Relaxed crystal structures

HfMnGe2 (Pbam), relaxed in r2SCAN:
{"group": "Pbam", "cell": {"a": 9.359, "b": 10.26, "c": 8.004}, "sites": [["Hf", "4g", 0.1661, 0.1811, 0], ["Hf", "8i", 0.1712, 0.4538, 0.2458], ["Mn", "4e", 0, 0, 0.2467], ["Mn", "8i", 0.0842, 0.7522, 0.2526], ["Ge", "4g", 0.0407, 0.6184, 0], ["Ge", "4g", 0.1321, 0.8991, 0], ["Ge", "4h", 0.0357, 0.6159, 0.5], ["Ge", "4h", 0.1286, 0.9081, 0.5], ["Ge", "8i", 0.1671, 0.1823, 0.3425]]}

ScCoGe2 (Pbam), relaxed in r2SCAN:
{"group": "Pbam", "cell": {"a": 9.179, "b": 10.082, "c": 7.907}, "sites": [["Sc", "4g", 0.1652, 0.1794, 0], ["Sc", "8i", 0.1747, 0.4508, 0.2405], ["Co", "4e", 0, 0, 0.2477], ["Co", "8i", 0.0894, 0.7448, 0.2527], ["Ge", "4g", 0.0402, 0.6213, 0], ["Ge", "4g", 0.1249, 0.8988, 0], ["Ge", "4h", 0.0433, 0.6199, 0.5], ["Ge", "4h", 0.1236, 0.9072, 0.5], ["Ge", "8i", 0.1576, 0.1804, 0.3436]]}
